Relaxed structures from a DFT study of these cases:
- (1-ethyl-1,4-cyclohexadiene)(ethylbenzene)ruthenium adsorbed on a full inhibitor layer of (dimethylamino)trimethylsilane (bound by SiMe3(NMe2) + H* → SiC3H9* + C2H7N; 2.8 per nm²), less one molecule per cell, on amorphous SiO2 with 4.1 OH per nm²
- the reaction O-H* + Ru(PhEt)(Et-chd) → O-Ru(PhEt)(Et-chd·H)* (Ru(PhEt)(Et-chd) = (1-ethyl-1,4-cyclohexadiene)(ethylbenzene)ruthenium) at a full inhibitor layer of (dimethylamino)trimethylsilane (bound by SiMe3(NMe2) + H* → SiC3H9* + C2H7N; 2.8 per nm²), less one molecule per cell, on amorphous SiO2 with 4.1 OH per nm²
- the reaction Ru(PhEt)(Et-chd) → Ru(PhEt)* + Et-chd (Ru(PhEt)(Et-chd) = (1-ethyl-1,4-cyclohexadiene)(ethylbenzene)ruthenium) at a full inhibitor layer of (dimethylamino)trimethylsilane (bound by SiMe3(NMe2) + H* → SiC3H9* + C2H7N; 2.8 per nm²) on amorphous SiO2 with 4.1 OH per nm²
- the reaction Ru(PhEt)(Et-chd) → Ru(PhEt)* + Et-chd (Ru(PhEt)(Et-chd) = (1-ethyl-1,4-cyclohexadiene)(ethylbenzene)ruthenium) at a full inhibitor layer of (dimethylamino)trimethylsilane (bound by SiMe3(NMe2) + H* → SiC3H9* + C2H7N; 2.8 per nm²), less one molecule per cell, on amorphous SiO2 with 4.1 OH per nm²
- the reaction O-H* + Ru(PhEt)(Et-chd) → O-Ru(PhEt)(Et-chd·H)* (Ru(PhEt)(Et-chd) = (1-ethyl-1,4-cyclohexadiene)(ethylbenzene)ruthenium) at a full inhibitor layer of (dimethylamino)trimethylsilane (bound by SiMe3(NMe2) + H* → SiC3H9* + C2H7N; 2.8 per nm²) on amorphous SiO2 with 4.1 OH per nm²
- (1-ethyl-1,4-cyclohexadiene)(ethylbenzene)ruthenium adsorbed on a full inhibitor layer of (dimethylamino)trimethylsilane (bound by SiMe3(NMe2) + H* → SiC3H9* + C2H7N; 2.8 per nm²) on amorphous SiO2 with 4.1 OH per nm²

They can include metastable forms and reference structures, such as a clean host or a free molecule. Learned potentials proposed many of the starting structures, and made any amorphous part.

A slab (C9H36O60Si32), relaxed in r2SCAN+rVV10 with the first 34 atoms held:
137
Lattice="12.0481 0 0 -0.1842 12.0409 0 0 0 27.5" pbc="T T F"
H 6.495 8.504 6
H 1.397 2.37 6.221
H 5.891 4.253 6.189
H 11.44 11.547 6.235
O 0.269 11.591 6.618
O 0.771 2.226 6.933
O 8.161 3.645 7.092
H 10.633 4.226 7.212
Si 6.606 3.958 7.436
Si 6.571 8.685 7.449
Si 0.771 0.764 7.654
O 7.192 10.182 7.743
H 2.94 4.14 7.884
Si 9.444 3.98 8.027
O 5.941 2.668 8.148
O 7.549 7.546 8.092
O 5.076 8.57 8.086
O 2.237 0.405 8.21
O 6.488 5.182 8.481
O 9.145 0.083 8.704
O 11.695 0.874 8.784
O 9.067 5.368 8.81
O 3.884 10.753 8.875
O 9.703 2.679 8.951
Si 7.654 6.183 8.968
Si 7.948 10.878 9
Si 3.326 0.06 9.347
Si 10.2 1.178 9.301
Si 4.285 9.267 9.312
O 8.806 9.659 9.647
O 2.968 8.441 9.835
O 6.863 11.426 10.101
O 5.329 9.28 10.562
O 2.308 11.819 10.685
Si 3.013 4.302 9.327
O 3.042 5.898 9.451
O 4.471 1.16 9.661
Si 5.356 2.515 9.656
O 4.374 3.74 9.991
O 1.796 3.616 10.149
O 7.289 6.453 10.515
Si 2.86 7.019 10.568
O 6.542 2.638 10.758
O 10.337 1.1 10.907
Si 9.212 9.479 11.212
O 1.414 6.773 11.258
O 10.692 10.014 11.503
O 11.738 3.276 11.556
O 4.138 7.038 11.584
O 9.042 3.187 11.745
Si 1.306 3.325 11.669
O 9.007 7.962 11.704
Si 7.114 11.476 11.719
Si 10.451 2.374 11.916
Si 7.671 7.078 11.943
Si 4.971 8.406 11.919
Si 7.601 2.464 11.965
Si 1.994 0.294 12.13
O 7.899 0.88 12.072
O 8.202 10.368 12.092
O 1.97 1.929 12.201
O 0.309 11.832 12.373
O 6.41 7.962 12.531
O 1.718 4.582 12.642
Si 1.185 6.129 12.736
Si 11.378 10.64 12.829
O 5.915 11.217 12.781
O 3.991 9.257 12.878
O 7.986 5.95 13.045
O 11.727 6.134 13.333
O 2.741 11.623 13.256
O 10.689 1.879 13.424
O 7.069 2.878 13.439
O 0.181 9.396 13.419
O 1.945 7.223 13.684
O 10.298 11.318 13.849
Si 3.352 10.287 13.955
Si 1.133 8.482 14.363
Si 5.927 11.326 14.427
Si 10.208 0.764 14.494
Si 8.352 6.157 14.62
H 4.239 3.524 14.675
O 9.714 7.034 14.718
O 6.083 0.854 14.804
O 8.662 1.152 14.827
Si 7.257 1.953 14.776
H 5.198 5.006 14.785
H 6.627 7.541 14.815
H 1.886 1.795 14.931
Si 11.244 6.538 14.859
O 2.27 9.504 14.882
O 4.519 10.741 14.956
O 7.122 10.537 15.146
H 0.817 3.188 15.18
C 4.607 4.29 15.362
O 8.725 4.788 15.386
O 7.116 6.909 15.354
O 0.135 7.758 15.415
C 1.377 2.399 15.686
H 8.046 4.16 15.713
H 3.735 4.822 15.754
O 11.021 0.866 15.858
H 10.57 4.775 15.924
O 11.391 5.291 15.874
O 7.026 2.918 16.058
H 2.148 2.884 16.287
H 9.299 8.646 16.297
H 9.977 10.27 16.4
H 1.328 11.28 16.55
Si 5.611 3.555 16.744
Si 0.266 1.369 16.762
C 9.236 9.592 16.83
Si 7.537 10.321 16.764
H 4.402 1.391 16.939
H 6.204 8.247 17.116
H 8.542 0.566 17.349
C 0.955 11.889 17.378
H 6.787 0.456 17.539
H 6.736 5.639 17.472
H 5.256 9.696 17.48
C 4.677 2.203 17.616
C 6.246 9.241 17.56
C 7.541 11.956 17.663
H 11.15 3.278 17.833
H 9.517 9.415 17.873
H 1.997 0.114 18.001
H 3.755 2.618 18.033
C 6.2 4.825 17.961
H 0.288 11.263 17.976
C 11.631 2.361 18.181
H 5.249 1.786 18.447
H 5.351 5.263 18.491
H 6.471 9.121 18.623
H 10.895 1.782 18.743
H 6.86 4.372 18.705
H 7.663 11.759 18.732
H 0.377 2.652 18.873

A slab (C9H36O60Si32), relaxed in r2SCAN+rVV10 with the first 34 atoms held:
137
Lattice="12.0481 0 0 -0.1842 12.0409 0 0 0 27.5" pbc="T T F"
H 6.495 8.504 6
H 1.397 2.37 6.221
H 5.891 4.253 6.189
H 11.44 11.547 6.235
O 0.269 11.591 6.618
O 0.771 2.226 6.933
O 8.161 3.645 7.092
H 10.633 4.226 7.212
Si 6.606 3.958 7.436
Si 6.571 8.685 7.449
Si 0.771 0.764 7.654
O 7.192 10.182 7.743
H 2.94 4.14 7.884
Si 9.444 3.98 8.027
O 5.941 2.668 8.148
O 7.549 7.546 8.092
O 5.076 8.57 8.086
O 2.237 0.405 8.21
O 6.488 5.182 8.481
O 9.145 0.083 8.704
O 11.695 0.874 8.784
O 9.067 5.368 8.81
O 3.884 10.753 8.875
O 9.703 2.679 8.951
Si 7.654 6.183 8.968
Si 7.948 10.878 9
Si 3.326 0.06 9.347
Si 10.2 1.178 9.301
Si 4.285 9.267 9.312
O 8.806 9.659 9.647
O 2.968 8.441 9.835
O 6.863 11.426 10.101
O 5.329 9.28 10.562
O 2.308 11.819 10.685
Si 3.013 4.302 9.327
O 3.041 5.898 9.452
O 4.471 1.161 9.661
Si 5.356 2.515 9.656
O 4.373 3.74 9.991
O 1.796 3.616 10.149
O 7.29 6.453 10.516
Si 2.86 7.019 10.569
O 6.542 2.638 10.759
O 10.337 1.099 10.907
Si 9.212 9.479 11.212
O 1.414 6.775 11.26
O 10.693 10.014 11.501
O 11.738 3.275 11.556
O 4.138 7.038 11.584
O 9.042 3.187 11.745
Si 1.306 3.326 11.669
O 9.007 7.962 11.704
Si 7.114 11.476 11.719
Si 10.451 2.374 11.916
Si 7.671 7.078 11.943
Si 4.971 8.406 11.919
Si 7.601 2.463 11.965
Si 1.994 0.294 12.13
O 7.899 0.88 12.072
O 8.203 10.368 12.091
O 1.971 1.929 12.201
O 0.309 11.832 12.373
O 6.41 7.962 12.531
O 1.718 4.582 12.642
Si 1.185 6.129 12.737
Si 11.379 10.64 12.827
O 5.916 11.216 12.782
O 3.991 9.257 12.878
O 7.986 5.951 13.046
O 11.727 6.134 13.334
O 2.741 11.623 13.256
O 10.689 1.878 13.424
O 7.071 2.878 13.44
O 0.183 9.395 13.417
O 1.946 7.224 13.684
O 10.299 11.316 13.847
Si 3.353 10.287 13.955
Si 1.134 8.482 14.363
Si 5.928 11.326 14.427
Si 10.21 0.762 14.493
Si 8.352 6.159 14.621
H 4.248 3.521 14.663
O 9.714 7.036 14.718
O 6.085 0.853 14.804
O 8.664 1.151 14.829
Si 7.259 1.953 14.776
H 5.207 5.003 14.774
H 6.629 7.545 14.818
H 1.888 1.808 14.93
Si 11.244 6.54 14.86
O 2.27 9.505 14.882
O 4.519 10.741 14.956
O 7.122 10.536 15.147
H 0.803 3.191 15.169
C 4.613 4.289 15.35
O 8.725 4.789 15.386
O 7.116 6.91 15.355
O 0.134 7.761 15.415
C 1.37 2.41 15.681
H 8.047 4.161 15.713
H 3.74 4.822 15.737
O 11.025 0.861 15.856
H 10.57 4.779 15.927
O 11.39 5.294 15.877
O 7.027 2.917 16.058
H 2.134 2.908 16.281
H 9.29 8.631 16.32
H 9.972 10.254 16.387
H 1.341 11.291 16.546
Si 5.609 3.556 16.738
Si 0.267 1.374 16.759
C 9.232 9.587 16.835
Si 7.534 10.319 16.765
H 4.398 1.393 16.928
H 6.201 8.245 17.121
H 8.543 0.564 17.349
C 0.967 11.899 17.374
H 6.788 0.458 17.538
H 6.733 5.64 17.47
H 5.25 9.696 17.472
C 4.671 2.204 17.607
C 6.24 9.242 17.56
C 7.541 11.955 17.663
H 11.134 3.271 17.832
H 9.518 9.43 17.879
H 2.009 0.13 17.995
H 3.748 2.62 18.021
C 6.192 4.827 17.957
H 0.305 11.27 17.974
C 11.627 2.36 18.179
H 5.241 1.787 18.439
H 5.34 5.268 18.479
H 6.46 9.128 18.625
H 10.9 1.773 18.744
H 6.845 4.375 18.707
H 7.661 11.759 18.733
H 0.372 2.662 18.867

A slab (C9H36O60Si32), relaxed in r2SCAN+rVV10 with the first 34 atoms held:
137
Lattice="12.0481 0 0 -0.1842 12.0409 0 0 0 27.5" pbc="T T F"
H 6.495 8.504 6
H 1.397 2.37 6.221
H 5.891 4.253 6.189
H 11.44 11.547 6.235
O 0.269 11.591 6.618
O 0.771 2.226 6.933
O 8.161 3.645 7.092
H 10.633 4.226 7.212
Si 6.606 3.958 7.436
Si 6.571 8.685 7.449
Si 0.771 0.764 7.654
O 7.192 10.182 7.743
H 2.94 4.14 7.884
Si 9.444 3.98 8.027
O 5.941 2.668 8.148
O 7.549 7.546 8.092
O 5.076 8.57 8.086
O 2.237 0.405 8.21
O 6.488 5.182 8.481
O 9.145 0.083 8.704
O 11.695 0.874 8.784
O 9.067 5.368 8.81
O 3.884 10.753 8.875
O 9.703 2.679 8.951
Si 7.654 6.183 8.968
Si 7.948 10.878 9
Si 3.326 0.06 9.347
Si 10.2 1.178 9.301
Si 4.285 9.267 9.312
O 8.806 9.659 9.647
O 2.968 8.441 9.835
O 6.863 11.426 10.101
O 5.329 9.28 10.562
O 2.308 11.819 10.685
Si 3.014 4.298 9.327
O 3.036 5.894 9.453
O 4.469 1.161 9.659
Si 5.359 2.513 9.658
O 4.373 3.738 9.991
O 1.794 3.613 10.149
O 7.291 6.476 10.507
Si 2.865 7.02 10.566
O 6.54 2.63 10.763
O 10.34 1.103 10.907
Si 9.204 9.484 11.214
O 1.413 6.78 11.256
O 10.685 10.021 11.499
O 11.73 3.283 11.56
O 4.138 7.035 11.584
Si 1.298 3.319 11.665
O 9.017 7.968 11.722
Si 7.106 11.482 11.719
O 9.029 3.18 11.753
Si 10.44 2.376 11.92
Si 7.684 7.074 11.943
Si 4.983 8.399 11.923
Si 7.586 2.46 11.986
Si 1.993 0.289 12.131
O 7.904 0.878 12.08
O 8.186 10.364 12.09
O 1.961 1.926 12.206
O 0.31 11.826 12.377
O 6.412 7.929 12.538
O 1.713 4.579 12.642
Si 1.186 6.127 12.723
Si 11.364 10.647 12.826
O 5.887 11.232 12.757
O 3.996 9.244 12.884
O 8.038 5.896 12.971
O 11.726 6.113 13.331
O 2.739 11.615 13.255
O 10.703 1.872 13.422
O 7.029 2.877 13.445
O 0.157 9.394 13.427
O 1.926 7.216 13.693
O 10.278 11.321 13.837
Si 3.362 10.284 13.955
Si 1.12 8.488 14.36
Si 5.93 11.348 14.405
Si 10.192 0.766 14.489
Si 8.496 5.737 14.515
O 6.109 0.862 14.795
O 8.667 1.172 14.847
Si 7.265 2.003 14.82
O 9.061 4.244 14.777
H 5.141 4.839 14.783
H 4.067 3.451 14.873
Si 11.286 6.481 14.872
O 9.709 6.781 14.865
O 2.266 9.501 14.877
H 0.765 3.005 14.959
H 6.547 6.645 15.048
O 4.525 10.751 14.952
H 2.037 1.805 15.105
O 7.138 10.531 15.066
H 9.857 4.191 15.323
O 0.113 7.751 15.411
C 4.546 4.234 15.467
O 7.224 6.096 15.453
C 1.348 2.428 15.682
O 11.044 0.84 15.839
H 9.532 8.931 15.842
H 3.754 4.868 15.878
O 11.488 5.195 15.86
H 0.315 4.822 15.994
O 6.986 2.878 16.132
H 1.968 3.113 16.267
H 10.049 10.495 16.479
C 9.361 9.662 16.631
Si 7.592 10.216 16.647
H 1.356 11.344 16.652
Si 0.234 1.398 16.771
Si 5.597 3.483 16.82
H 4.359 1.32 16.912
H 6.669 7.92 16.89
H 5.416 9.149 17.153
C 6.465 8.898 17.327
H 8.253 0.513 17.373
C 0.961 11.973 17.453
H 6.559 0.094 17.643
C 4.616 2.109 17.623
H 9.615 9.188 17.583
H 10.997 3.289 17.746
H 6.703 5.5 17.741
C 7.396 11.752 17.682
H 3.683 2.516 18.026
H 1.991 0.247 18.069
C 11.535 2.421 18.134
C 6.112 4.679 18.144
H 0.306 11.353 18.072
H 6.61 8.803 18.406
H 5.158 1.66 18.457
H 10.825 1.824 18.712
H 5.239 5.1 18.651
H 7.617 11.513 18.726
H 0.253 2.784 18.824
H 6.71 4.16 18.897

A slab (C25H58O60RuSi32), relaxed in r2SCAN+rVV10 with the first 34 atoms held:
176
Lattice="12.0481 0 0 -0.1842 12.0409 0 0 0 30" pbc="T T F"
H 6.495 8.504 6
H 1.397 2.37 6.221
H 5.891 4.253 6.189
H 11.44 11.547 6.236
O 0.269 11.591 6.618
O 0.771 2.226 6.933
O 8.161 3.645 7.092
H 10.633 4.226 7.212
Si 6.606 3.958 7.436
Si 6.571 8.685 7.449
Si 0.771 0.764 7.654
O 7.192 10.182 7.744
H 2.94 4.14 7.884
Si 9.444 3.98 8.027
O 5.941 2.668 8.148
O 7.549 7.546 8.092
O 5.076 8.57 8.086
O 2.237 0.405 8.21
O 6.488 5.182 8.481
O 9.145 0.083 8.704
O 11.695 0.874 8.784
O 9.067 5.368 8.81
O 3.884 10.753 8.875
O 9.703 2.679 8.951
Si 7.654 6.183 8.968
Si 7.948 10.878 9.001
Si 3.326 0.06 9.346
Si 10.2 1.178 9.301
Si 4.285 9.267 9.312
O 8.806 9.659 9.647
O 2.968 8.441 9.835
O 6.863 11.426 10.101
O 5.329 9.28 10.562
O 2.308 11.819 10.685
Si 2.998 4.313 9.331
O 2.979 5.905 9.492
O 4.467 1.168 9.664
Si 5.35 2.526 9.656
O 4.367 3.754 9.983
O 1.785 3.609 10.144
O 7.308 6.471 10.515
Si 2.825 7.034 10.61
O 6.539 2.655 10.759
O 10.341 1.11 10.908
Si 9.23 9.5 11.205
O 1.399 6.789 11.358
O 10.706 10.069 11.447
O 11.762 3.272 11.595
O 4.13 7.044 11.597
O 9.051 3.191 11.748
Si 1.332 3.336 11.678
O 9.035 7.986 11.71
Si 7.124 11.48 11.714
Si 10.462 2.377 11.927
Si 7.7 7.094 11.942
Si 4.982 8.403 11.918
Si 7.606 2.474 11.96
Si 2.024 0.326 12.124
O 7.897 0.889 12.06
O 8.226 10.387 12.092
O 2.041 1.957 12.195
O 0.314 11.934 12.35
O 6.423 7.959 12.529
O 1.771 4.579 12.653
Si 1.204 6.105 12.842
Si 11.428 10.689 12.755
O 5.932 11.2 12.777
O 4.004 9.269 12.868
O 8.042 5.96 13.022
O 0.342 9.471 13.213
O 2.765 11.65 13.251
O 10.684 1.866 13.433
O 7.074 2.872 13.44
O 11.816 5.993 13.589
O 1.96 7.236 13.756
O 10.35 11.299 13.826
Si 3.378 10.308 13.94
Si 1.146 8.562 14.288
Si 5.951 11.31 14.419
Si 10.209 0.737 14.483
H 4.264 3.315 14.506
H 1.508 1.899 14.635
Si 8.417 6.072 14.604
H 5.119 4.851 14.691
O 6.093 0.836 14.787
O 8.659 1.114 14.816
Si 7.266 1.938 14.767
O 9.75 6.964 14.794
H 6.654 7.413 14.843
O 2.29 9.542 14.866
O 4.546 10.729 14.955
Si 11.311 6.59 15.065
O 7.15 10.525 15.141
C 4.537 4.093 15.223
O 8.748 4.658 15.281
O 0.023 8.037 15.301
H 0.734 3.283 15.419
O 7.157 6.781 15.367
C 1.294 2.36 15.601
H 3.612 4.565 15.564
H 8.028 4.117 15.654
O 10.983 0.816 15.876
H 2.254 2.626 16.046
O 6.992 2.873 16.068
H 9.992 10.165 16.1
H 1.394 11.159 16.162
O 11.601 5.681 16.331
H 9.349 8.568 16.434
H 2.202 6.241 16.477
Si 0.326 1.205 16.682
Si 5.502 3.423 16.664
Si 7.609 10.313 16.738
H 4.426 1.181 16.829
C 9.324 9.607 16.759
H 6.325 8.211 17.105
C 1.063 11.679 17.059
H 8.633 0.543 17.35
H 1.037 8.22 17.326
H 1.42 4.287 17.43
H 6.349 5.616 17.43
H 8.649 6.424 17.392
H 6.877 0.451 17.539
C 4.618 2.015 17.507
H 5.361 9.638 17.516
H 9.194 4.024 17.617
C 2.169 6.32 17.565
C 6.362 9.2 17.564
H 0.427 10.991 17.623
H 1.951 11.887 17.664
C 7.624 11.938 17.658
H 9.738 9.672 17.77
H 3.656 2.371 17.887
C 5.884 4.75 17.902
H 3.167 6.656 17.882
C 1.142 7.352 17.968
H 11.397 2.96 18.12
C 1.803 4.959 18.195
C 11.858 1.985 18.285
C 9.122 6.047 18.29
Ru 11.335 6.315 18.269
H 5.187 1.644 18.363
H 4.952 5.087 18.365
C 9.376 4.683 18.456
H 6.617 9.067 18.62
H 6.542 4.392 18.697
H 2.681 4.477 18.652
H 7.742 11.726 18.726
H 11.139 1.343 18.801
H 0.668 2.127 18.947
H 11.896 9.415 19.132
C 0.757 5.203 19.259
C 9.586 6.937 19.301
C 0.738 7.491 19.314
H 9.377 8 19.277
H 2.317 9.729 19.434
H 0.363 4.309 19.738
C 9.626 4.129 19.752
H 9.486 3.066 19.911
C 0.393 8.836 19.884
C 1.201 6.333 20.179
C 1.658 9.596 20.294
H 2.29 6.338 20.358
C 10.273 6.336 20.391
C 10.055 4.955 20.747
H 1.413 10.583 20.69
H 11.781 8.737 20.752
H 0.701 6.32 21.148
H 2.21 9.05 21.062
H 10.667 6.993 21.156
H 11.314 2.621 21.605
H 0.375 3.94 21.972
C 10.321 4.478 22.149
C 11.477 3.48 22.259
H 9.411 4.008 22.537
H 10.519 5.34 22.792
H 11.573 3.115 23.283

A slab (C25H58O60RuSi32), relaxed in r2SCAN+rVV10 with the first 34 atoms held:
176
Lattice="12.0481 0 0 -0.1842 12.0409 0 0 0 30" pbc="T T F"
H 6.495 8.504 6
H 1.397 2.37 6.221
H 5.891 4.253 6.189
H 11.44 11.547 6.236
O 0.269 11.591 6.618
O 0.771 2.226 6.933
O 8.161 3.645 7.092
H 10.633 4.226 7.212
Si 6.606 3.958 7.436
Si 6.571 8.685 7.449
Si 0.771 0.764 7.654
O 7.192 10.182 7.744
H 2.94 4.14 7.884
Si 9.444 3.98 8.027
O 5.941 2.668 8.148
O 7.549 7.546 8.092
O 5.076 8.57 8.086
O 2.237 0.405 8.21
O 6.488 5.182 8.481
O 9.145 0.083 8.704
O 11.695 0.874 8.784
O 9.067 5.368 8.81
O 3.884 10.753 8.875
O 9.703 2.679 8.951
Si 7.654 6.183 8.968
Si 7.948 10.878 9.001
Si 3.326 0.06 9.346
Si 10.2 1.178 9.301
Si 4.285 9.267 9.312
O 8.806 9.659 9.647
O 2.968 8.441 9.835
O 6.863 11.426 10.101
O 5.329 9.28 10.562
O 2.308 11.819 10.685
Si 2.998 4.313 9.33
O 2.969 5.905 9.496
O 4.465 1.17 9.664
Si 5.348 2.527 9.655
O 4.371 3.76 9.981
O 1.79 3.598 10.139
O 7.321 6.472 10.517
Si 2.817 7.034 10.614
O 6.54 2.653 10.754
O 10.35 1.122 10.908
Si 9.23 9.514 11.206
O 1.393 6.779 11.37
O 10.701 10.091 11.456
O 11.765 3.293 11.586
O 4.128 7.043 11.594
O 9.047 3.202 11.743
Si 1.337 3.335 11.675
O 9.05 7.999 11.706
Si 7.122 11.49 11.714
Si 10.464 2.398 11.918
Si 7.723 7.099 11.94
Si 4.99 8.395 11.917
Si 7.606 2.476 11.954
Si 2.027 0.321 12.126
O 7.912 0.893 12.051
O 8.212 10.386 12.094
O 2.03 1.95 12.196
O 0.328 11.91 12.374
O 6.43 7.939 12.527
O 1.796 4.572 12.648
Si 11.415 10.688 12.779
O 5.92 11.237 12.772
Si 1.217 6.093 12.861
O 4.026 9.261 12.881
O 8.116 5.975 13.011
O 2.785 11.643 13.237
O 0.274 9.444 13.275
O 10.692 1.892 13.423
O 7.055 2.866 13.429
O 11.865 5.945 13.666
O 1.973 7.25 13.745
O 10.342 11.329 13.835
Si 3.382 10.303 13.94
Si 1.136 8.546 14.314
Si 5.939 11.335 14.414
Si 10.213 0.772 14.476
H 4.288 3.343 14.622
Si 8.512 5.988 14.587
H 5.189 4.858 14.714
O 6.082 0.855 14.809
O 8.659 1.126 14.806
H 1.937 1.399 14.777
Si 7.264 1.947 14.763
O 9.817 6.879 14.906
H 6.638 7.156 14.87
O 2.28 9.552 14.859
O 4.544 10.737 14.959
O 8.863 4.509 15.117
O 7.154 10.557 15.112
H 1.067 2.885 15.195
Si 11.389 6.506 15.178
C 4.599 4.145 15.296
O 7.233 6.611 15.396
O 0.076 7.978 15.37
C 1.558 1.997 15.606
H 8.159 4.015 15.577
H 3.695 4.654 15.638
O 10.993 0.885 15.866
H 9.601 8.939 16.013
O 7.041 2.888 16.07
H 2.422 2.332 16.18
H 2.129 6.642 16.229
H 10.045 10.624 16.232
H 0.912 10.737 16.302
O 11.719 5.576 16.414
C 9.432 9.819 16.634
Si 0.374 1.053 16.675
Si 5.598 3.489 16.72
Si 7.657 10.348 16.691
H 4.515 1.258 16.985
H 1.75 4.505 17.04
H 6.52 8.147 17.031
H 9.015 5.213 17.117
C 0.805 11.406 17.154
H 8.47 0.633 17.35
C 2.238 6.603 17.31
H 5.475 9.512 17.446
H 6.567 5.648 17.458
H 3.221 7.042 17.538
H 0.88 8.364 17.496
C 6.499 9.13 17.501
H 6.744 0.347 17.61
C 4.723 2.115 17.629
H 8.865 7.638 17.642
H 9.812 9.611 17.638
H 1.784 11.475 17.638
C 7.549 11.935 17.669
C 2.159 5.15 17.818
C 6.096 4.795 17.945
H 0.11 10.942 17.859
H 3.771 2.484 18.022
H 11.842 3.033 18.015
C 1.194 7.453 17.994
H 3.158 4.776 18.081
C 9.347 5.577 18.077
C 0.008 1.986 18.235
C 9.312 6.956 18.345
H 5.315 1.775 18.482
H 5.22 5.164 18.485
Ru 11.504 6.138 18.489
H 6.75 9.001 18.558
H 9.896 3.587 18.713
H 6.79 4.386 18.685
H 7.738 11.701 18.722
H 11.2 1.545 18.753
H 0.867 1.948 18.91
C 9.9 4.637 18.968
C 1.269 5.143 19.029
C 1.075 7.403 19.387
H 1.103 4.157 19.457
C 9.992 7.401 19.493
H 2.61 9.64 19.522
H 0.135 9.308 19.587
H 10.074 8.46 19.703
C 1.733 6.202 20.024
H 2.831 6.293 20.11
C 10.487 5.076 20.185
C 0.789 8.653 20.168
C 10.52 6.463 20.436
C 2.104 9.386 20.455
H 11.475 3.261 20.664
H 1.339 6.034 21.03
H 2.78 8.766 21.047
H 1.921 10.309 21.007
H 0.288 8.435 21.116
C 10.986 4.084 21.188
H 11 6.819 21.339
H 9.09 3.048 21.402
H 11.734 4.553 21.832
C 9.832 3.541 22.033
H 9.328 4.345 22.574
H 10.195 2.815 22.761

A slab (C9H36O60Si32), relaxed in r2SCAN+rVV10 with the first 34 atoms held:
137
Lattice="12.0481 0 0 -0.1842 12.0409 0 0 0 27.5" pbc="T T F"
H 6.495 8.504 6
H 1.397 2.37 6.221
H 5.891 4.253 6.189
H 11.44 11.547 6.235
O 0.269 11.591 6.618
O 0.771 2.226 6.933
O 8.161 3.645 7.092
H 10.633 4.226 7.212
Si 6.606 3.958 7.436
Si 6.571 8.685 7.449
Si 0.771 0.764 7.654
O 7.192 10.182 7.743
H 2.94 4.14 7.884
Si 9.444 3.98 8.027
O 5.941 2.668 8.148
O 7.549 7.546 8.092
O 5.076 8.57 8.086
O 2.237 0.405 8.21
O 6.488 5.182 8.481
O 9.145 0.083 8.704
O 11.695 0.874 8.784
O 9.067 5.368 8.81
O 3.884 10.753 8.875
O 9.703 2.679 8.951
Si 7.654 6.183 8.968
Si 7.948 10.878 9
Si 3.326 0.06 9.347
Si 10.2 1.178 9.301
Si 4.285 9.267 9.312
O 8.806 9.659 9.647
O 2.968 8.441 9.835
O 6.863 11.426 10.101
O 5.329 9.28 10.562
O 2.308 11.819 10.685
Si 3.013 4.302 9.327
O 3.041 5.898 9.452
O 4.472 1.16 9.661
Si 5.356 2.515 9.656
O 4.373 3.74 9.991
O 1.795 3.616 10.148
O 7.29 6.453 10.516
Si 2.86 7.019 10.569
O 6.542 2.639 10.758
O 10.337 1.099 10.907
Si 9.213 9.479 11.211
O 1.414 6.775 11.26
O 10.693 10.013 11.501
O 11.738 3.276 11.556
O 4.139 7.038 11.584
O 9.041 3.187 11.744
Si 1.306 3.326 11.669
O 9.007 7.962 11.704
Si 7.114 11.476 11.719
Si 10.451 2.374 11.916
Si 7.671 7.079 11.943
Si 4.971 8.406 11.919
Si 7.601 2.464 11.965
Si 1.994 0.294 12.13
O 7.899 0.88 12.072
O 8.204 10.369 12.091
O 1.97 1.929 12.201
O 0.31 11.832 12.373
O 6.41 7.962 12.531
O 1.717 4.583 12.642
Si 1.185 6.13 12.737
Si 11.379 10.639 12.827
O 5.916 11.215 12.782
O 3.991 9.258 12.878
O 7.987 5.951 13.046
O 11.727 6.134 13.334
O 2.741 11.624 13.256
O 10.69 1.878 13.423
O 7.071 2.877 13.44
O 0.183 9.395 13.417
O 1.946 7.223 13.685
O 10.298 11.316 13.846
Si 3.353 10.287 13.956
Si 1.134 8.482 14.363
Si 5.928 11.325 14.427
Si 10.21 0.762 14.492
Si 8.353 6.159 14.621
H 4.245 3.523 14.667
O 9.714 7.036 14.718
O 6.085 0.853 14.803
O 8.665 1.151 14.829
Si 7.26 1.952 14.776
H 5.205 5.004 14.776
H 6.629 7.544 14.819
H 1.896 1.805 14.941
Si 11.244 6.54 14.86
O 2.27 9.506 14.882
O 4.519 10.741 14.957
O 7.122 10.535 15.147
H 0.805 3.185 15.163
C 4.612 4.29 15.353
O 8.726 4.789 15.386
O 7.116 6.909 15.355
O 0.134 7.761 15.415
C 1.371 2.41 15.684
H 8.048 4.161 15.712
H 3.741 4.823 15.743
O 11.027 0.86 15.855
H 10.571 4.777 15.926
O 11.391 5.294 15.876
O 7.027 2.917 16.059
H 2.128 2.915 16.287
H 9.285 8.624 16.327
H 9.97 10.247 16.384
H 1.341 11.294 16.56
Si 5.611 3.556 16.739
Si 0.264 1.377 16.761
C 9.23 9.583 16.837
Si 7.533 10.318 16.766
H 4.401 1.392 16.93
H 6.189 8.249 17.114
H 8.545 0.561 17.349
C 0.963 11.904 17.384
H 6.79 0.458 17.536
H 6.736 5.64 17.471
H 5.248 9.703 17.481
C 4.673 2.204 17.608
C 6.236 9.242 17.56
C 7.542 11.954 17.663
H 11.125 3.276 17.824
H 9.517 9.431 17.882
H 2.003 0.138 18.007
H 3.749 2.619 18.022
C 6.195 4.827 17.958
H 0.3 11.277 17.985
C 11.617 2.367 18.175
H 5.243 1.788 18.441
H 5.343 5.268 18.481
H 6.461 9.119 18.623
H 10.888 1.78 18.739
H 6.848 4.375 18.707
H 7.661 11.759 18.733
H 0.359 2.671 18.867
